Relaxed structures: Pm-3m TbMg(100) on Im-3m W(111)

6 cells of TbMg(100) on 5 of W(111), with [001] along [1-21]; the film is strained by +2.1% and −1.7% in the plane and −0.1% along its normal. The learned potential PET-MAD placed the film on the substrate, for up to three pairs of terminations. DFT then relaxed up to 6 Å on each side of the interface, with the rest of the substrate held and the rest of the film rigid, and the same atoms of each slab alone.

The interface (24 Mg, 24 Tb and 65 W atoms), relaxed in r2SCAN+rVV10:
113
Lattice="0 7.7376 0 -11.1682 -3.8688 0 0 0 40.32" pbc="T T F"
W -8.93 -0.004 7.258
W -4.463 -0.004 7.258
W -11.163 3.865 7.258
W -6.696 3.865 7.258
W -2.229 3.865 7.258
W -8.928 -2.583 7.988
W -11.162 1.286 7.988
W -6.694 1.286 7.988
W -2.227 1.286 7.988
W -4.461 5.154 7.988
W -11.164 -1.295 8.775
W -6.697 -1.295 8.775
W -8.93 2.573 8.775
W -4.463 2.573 8.775
W -2.229 6.442 8.775
W -8.931 -0.002 9.745
W -4.463 -0.002 9.745
W -11.164 3.867 9.745
W -6.697 3.867 9.745
W -2.23 3.867 9.745
W -8.932 -2.581 10.661
W -11.165 1.288 10.661
W -6.698 1.288 10.661
W -2.231 1.288 10.661
W -4.464 5.157 10.661
W -11.166 -1.29 11.571
W -6.699 -1.29 11.571
W -8.933 2.579 11.571
W -4.465 2.579 11.571
W -2.232 6.447 11.571
W -8.935 0 12.494
W -4.467 0 12.494
W 0 0 12.494
W -6.701 3.869 12.494
W -2.234 3.869 12.494
W -8.938 -2.576 13.418
W -11.167 1.297 13.423
W -6.705 1.292 13.41
W -2.228 1.292 13.418
W -4.462 5.161 13.412
W -11.166 -1.287 14.323
W -6.705 -1.286 14.298
W -8.939 2.587 14.314
W -4.461 2.582 14.3
W -2.226 6.456 14.315
W -8.946 0.012 15.234
W -4.468 0.006 15.194
W -6.703 3.876 15.193
W -2.223 3.881 15.232
W 0 0.011 15.25
W -6.73 1.292 16.117
W -4.439 5.159 16.121
W -8.926 -2.583 16.159
W -11.166 1.315 16.151
W -2.242 1.289 16.154
W -6.723 -1.277 17.033
W -4.445 2.592 17.038
W -8.922 2.578 17.096
W 0 2.602 17.087
W -2.245 6.45 17.09
W -4.567 -0.003 17.754
W -6.606 3.859 17.76
W -8.975 -0.027 17.872
W -0.006 0.098 17.86
W -2.188 3.845 17.871
Tb -4.274 5.221 19.339
Tb -6.886 1.347 19.353
Tb -11.156 1.492 19.359
Tb -8.196 -2.562 19.482
Tb -2.978 1.316 19.492
Tb 0.001 1.89 20.185
Mg -9.052 -0.08 21.448
Mg -2.118 3.799 21.442
Mg -5.486 -0.441 21.539
Mg -5.685 3.451 21.534
Mg -9.364 3.201 21.631
Mg -1.812 7.067 21.631
Tb -7.519 -2.303 23.433
Tb -3.657 1.566 23.425
Tb -0.004 1.578 23.463
Tb -0.003 5.282 23.549
Tb -7.361 1.525 23.575
Tb -3.809 5.391 23.581
Mg -9.31 -0.408 25.4
Mg -5.588 -0.408 25.4
Mg -1.865 -0.408 25.4
Mg -9.31 3.46 25.4
Mg -5.588 3.46 25.4
Mg -1.865 3.46 25.4
Tb -7.449 -2.343 27.292
Tb -7.449 1.526 27.292
Tb -3.726 1.526 27.292
Tb -0.004 1.526 27.292
Tb -3.726 5.395 27.292
Tb -0.004 5.395 27.292
Mg -9.309 -0.409 29.168
Mg -5.586 -0.409 29.168
Mg -1.863 -0.409 29.168
Mg -9.309 3.46 29.168
Mg -5.586 3.46 29.168
Mg -1.863 3.46 29.168
Tb -7.451 -2.343 31.079
Tb -7.451 1.525 31.079
Tb -3.728 1.525 31.079
Tb -0.005 1.525 31.079
Tb -3.728 5.394 31.079
Tb -0.005 5.394 31.079
Mg -9.311 -0.409 33.027
Mg -5.588 -0.409 33.027
Mg -1.865 -0.409 33.027
Mg -9.311 3.46 33.027
Mg -5.588 3.46 33.027
Mg -1.865 3.46 33.027

The strained slab of Pm-3m TbMg(100) alone (24 Mg and 24 Tb atoms), relaxed in r2SCAN+rVV10:
48
Lattice="0 7.7376 0 -11.1682 -3.8688 0 0 0 26.88" pbc="T T F"
Tb -7.452 -2.352 6.844
Tb -7.452 1.517 6.844
Tb -3.729 1.517 6.844
Tb -0.006 1.517 6.844
Tb -3.729 5.386 6.844
Tb -0.006 5.386 6.844
Mg -9.313 -0.418 8.648
Mg -5.59 -0.418 8.648
Mg -1.867 -0.418 8.648
Mg -9.313 3.451 8.648
Mg -5.59 3.451 8.648
Mg -1.867 3.451 8.648
Tb -7.451 -2.352 10.527
Tb -7.451 1.517 10.527
Tb -3.728 1.516 10.527
Tb -0.006 1.516 10.527
Tb -3.728 5.385 10.527
Tb -0.006 5.385 10.527
Mg -9.312 -0.418 12.442
Mg -5.589 -0.418 12.442
Mg -1.867 -0.418 12.442
Mg -9.312 3.45 12.442
Mg -5.589 3.45 12.442
Mg -1.867 3.45 12.442
Tb -7.451 -2.353 14.333
Tb -7.451 1.516 14.333
Tb -3.728 1.516 14.333
Tb -0.005 1.516 14.333
Tb -3.728 5.385 14.333
Tb -0.005 5.385 14.333
Mg -9.31 -0.419 16.209
Mg -5.588 -0.419 16.209
Mg -1.865 -0.419 16.209
Mg -9.31 3.45 16.209
Mg -5.588 3.45 16.209
Mg -1.865 3.45 16.209
Tb -7.453 -2.353 18.12
Tb -7.453 1.516 18.12
Tb -3.73 1.516 18.12
Tb -0.007 1.516 18.12
Tb -3.73 5.384 18.12
Tb -0.007 5.384 18.12
Mg -9.312 -0.419 20.068
Mg -5.59 -0.419 20.068
Mg -1.867 -0.419 20.068
Mg -9.312 3.45 20.068
Mg -5.59 3.45 20.068
Mg -1.867 3.45 20.068

The interface (24 Mg, 24 Tb and 65 W atoms), relaxed in r2SCAN+rVV10:
113
Lattice="0 7.7376 0 -11.1682 -3.8688 0 0 0 38.4" pbc="T T F"
W -8.93 -0.004 6.671
W -4.463 -0.004 6.671
W -11.163 3.865 6.671
W -6.696 3.865 6.671
W -2.229 3.865 6.671
W -8.928 -2.583 7.402
W -11.162 1.286 7.402
W -6.694 1.286 7.402
W -2.227 1.286 7.402
W -4.461 5.154 7.402
W -11.164 -1.295 8.189
W -6.697 -1.295 8.189
W -8.93 2.573 8.189
W -4.463 2.573 8.189
W -2.229 6.442 8.189
W -8.931 -0.002 9.159
W -4.463 -0.002 9.159
W -11.164 3.867 9.159
W -6.697 3.867 9.159
W -2.23 3.867 9.159
W -8.932 -2.581 10.075
W -11.165 1.288 10.075
W -6.698 1.288 10.075
W -2.231 1.288 10.075
W -4.464 5.157 10.075
W -11.166 -1.29 10.985
W -6.699 -1.29 10.985
W -8.933 2.579 10.985
W -4.465 2.579 10.985
W -2.232 6.447 10.985
W -8.935 0 11.908
W -4.467 0 11.908
W 0 0 11.908
W -6.701 3.869 11.908
W -2.234 3.869 11.908
W -8.933 -2.571 12.82
W -6.696 1.29 12.822
W -2.235 1.29 12.822
W -4.465 5.156 12.836
W 0 5.167 12.821
W -6.695 -1.29 13.719
W -8.928 2.591 13.726
W -4.465 2.575 13.732
W -0.003 2.593 13.726
W -2.236 6.448 13.719
W -11.162 -3.843 14.649
W -8.94 0.024 14.65
W -4.466 -0.012 14.655
W -6.696 3.87 14.651
W -2.24 3.869 14.652
W -8.95 -2.559 15.513
W -11.148 1.313 15.513
W -6.684 1.295 15.516
W -2.244 1.298 15.517
W -4.464 5.122 15.587
W -6.741 -1.277 16.445
W -2.191 6.46 16.446
W -4.465 2.523 16.532
W -8.918 2.629 16.526
W -0.012 2.633 16.526
W -8.895 0.062 17.241
W -0.04 0.064 17.237
W -6.698 3.855 17.238
W -2.235 3.855 17.241
W -4.469 -0.146 17.27
Mg -9.12 -2.413 18.341
Mg -10.979 1.458 18.343
Mg -6.551 1.237 18.378
Mg -2.385 1.233 18.378
Mg -6.088 -1.931 19.1
Mg -2.847 5.807 19.102
Tb -4.467 3.197 19.844
Tb -8.352 3.098 20.082
Tb -0.582 3.093 20.08
Tb -8.289 -0.299 20.508
Tb -0.642 7.44 20.51
Tb -4.471 -0.023 20.76
Mg -6.313 5.281 22.157
Mg -2.627 5.279 22.152
Mg -6.404 1.753 22.338
Mg -2.537 1.755 22.336
Mg -9.955 -2.36 22.356
Mg -10.143 1.504 22.356
Tb -8.191 -0.378 24.216
Tb -4.468 -0.378 24.216
Tb -8.191 3.491 24.216
Tb -4.468 3.491 24.216
Tb -0.746 3.491 24.216
Tb -0.746 7.36 24.216
Mg -10.053 -2.312 26.108
Mg -10.053 1.557 26.108
Mg -6.33 1.557 26.108
Mg -2.607 1.557 26.108
Mg -6.33 5.426 26.108
Mg -2.607 5.426 26.108
Tb -8.195 -0.375 28.005
Tb -4.473 -0.375 28.005
Tb -8.195 3.494 28.005
Tb -4.473 3.494 28.005
Tb -0.75 3.494 28.005
Tb -0.75 7.363 28.005
Mg -10.053 -2.309 29.903
Mg -10.053 1.559 29.903
Mg -6.331 1.559 29.903
Mg -2.608 1.559 29.903
Mg -6.331 5.428 29.903
Mg -2.608 5.428 29.903
Tb -8.194 -0.376 31.737
Tb -4.471 -0.376 31.737
Tb -8.194 3.493 31.737
Tb -4.471 3.493 31.737
Tb -0.749 3.493 31.737
Tb -0.749 7.362 31.737

The strained slab of Pm-3m TbMg(100) alone (24 Mg and 24 Tb atoms), relaxed in r2SCAN+rVV10:
48
Lattice="0 7.7376 0 -11.1682 -3.8688 0 0 0 26.88" pbc="T T F"
Mg -10.05 -2.3 6.782
Mg -10.05 1.569 6.782
Mg -6.327 1.569 6.782
Mg -2.604 1.569 6.782
Mg -6.327 5.438 6.782
Mg -2.604 5.438 6.782
Tb -8.188 -0.365 8.781
Tb -4.466 -0.365 8.781
Tb -8.188 3.503 8.781
Tb -4.466 3.503 8.781
Tb -0.743 3.503 8.781
Tb -0.743 7.372 8.781
Mg -10.05 -2.3 10.679
Mg -10.05 1.569 10.679
Mg -6.327 1.569 10.679
Mg -2.604 1.569 10.679
Mg -6.327 5.438 10.679
Mg -2.604 5.438 10.679
Tb -8.188 -0.365 12.547
Tb -4.466 -0.365 12.547
Tb -8.188 3.503 12.547
Tb -4.466 3.504 12.547
Tb -0.743 3.504 12.547
Tb -0.743 7.372 12.547
Mg -10.05 -2.3 14.439
Mg -10.05 1.569 14.439
Mg -6.327 1.569 14.439
Mg -2.604 1.569 14.439
Mg -6.327 5.438 14.439
Mg -2.604 5.438 14.439
Tb -8.193 -0.363 16.336
Tb -4.47 -0.363 16.336
Tb -8.193 3.506 16.336
Tb -4.47 3.506 16.336
Tb -0.747 3.506 16.336
Tb -0.747 7.375 16.336
Mg -10.05 -2.297 18.233
Mg -10.05 1.572 18.233
Mg -6.328 1.572 18.233
Mg -2.605 1.572 18.233
Mg -6.328 5.44 18.233
Mg -2.605 5.44 18.233
Tb -8.191 -0.364 20.068
Tb -4.468 -0.363 20.068
Tb -8.191 3.505 20.068
Tb -4.468 3.505 20.068
Tb -0.746 3.505 20.068
Tb -0.746 7.374 20.068
